Computed properties of Na2La2SeS3 (Cm)

This crystal was modelled from NaAcTe2 (R-3m; itself a constructed crystal) by replacing Ac by La, then replacing Te by Se, then replacing 75% of the Se by S in an ordered pattern.

How was it computed?
The geometry is from r2SCAN (our DFT code, 500 eV cutoff) under symmetry constraints. Single-point runs followed with the hybrid HSE06 (VASP).

Computing times, on virtual CPUs of a shared AMD EPYC server
Method | k-points | One run
r2SCAN (our DFT code) | 6×6×3 | 58 s on 1 CPU
r2SCAN+D3(BJ)-ATM (our DFT code) | 6×6×3 | 34 s on 1 CPU
r2SCAN0 (VASP) | 3×3×2 | not given
HSE06 (VASP) | 3×3×2 | not given
One run is the wall time to compute the 8-atom cell from scratch, at fixed geometry with those k-points, plus any analysis of its bands, orbitals and charges, which differs between methods.

The formation energy's elemental references include the S8 molecule.

Where are the atoms?
data_Na2La2SeS3
_symmetry_space_group_name_H-M 'Cm'
_symmetry_Int_Tables_number 8
_cell_length_a 13.609
_cell_length_b 4.26
_cell_length_c 7.382
_cell_angle_alpha 90
_cell_angle_beta 100.44
_cell_angle_gamma 90
loop_
_atom_site_label
_atom_site_fract_x
_atom_site_fract_y
_atom_site_fract_z
Na1 0.0006 0 0.9919
Na2 0.4978 0 0.5082
S1 0.3682 0 0.1213
S2 0.867 0 0.6237
S3 0.635 0 0.8792
Se1 0.1256 0 0.3741
La1 0.7545 0 0.2482
La2 0.2511 0 0.7536

What does the calculation predict?
Band gap (eV): r2SCAN gives 2.79, HSE06 gives 3.23
Formation energy (eV/atom): r2SCAN gives −2.117
Volume per atom (Å³): r2SCAN gives 26.31
Mean static permittivity: r2SCAN gives 14.0

In r2SCAN the gap is indirect; the valence edge is mainly Se p and S p; the conduction edge is mainly La d. r2SCAN0 typically makes a semiconductor's gap 0.7 eV too wide. The hybrid r2SCAN0 in the program VASP disagrees on the band gap, giving 4.21 eV. Local-orbital PBEsol+D3(BJ) in the program SIESTA disagrees on the volume per atom, giving 24.21 Å³. mBEEF in the program VASP has no result, as its relaxation didn't settle in 14 steps.

What is known of its stability?
At 0 K, r2SCAN finds no imaginary vibration at the zone centre. Its r2SCAN energy of mixing from NaLaSe2 and NaLaS2 in the R-3m structure is +3 meV/atom.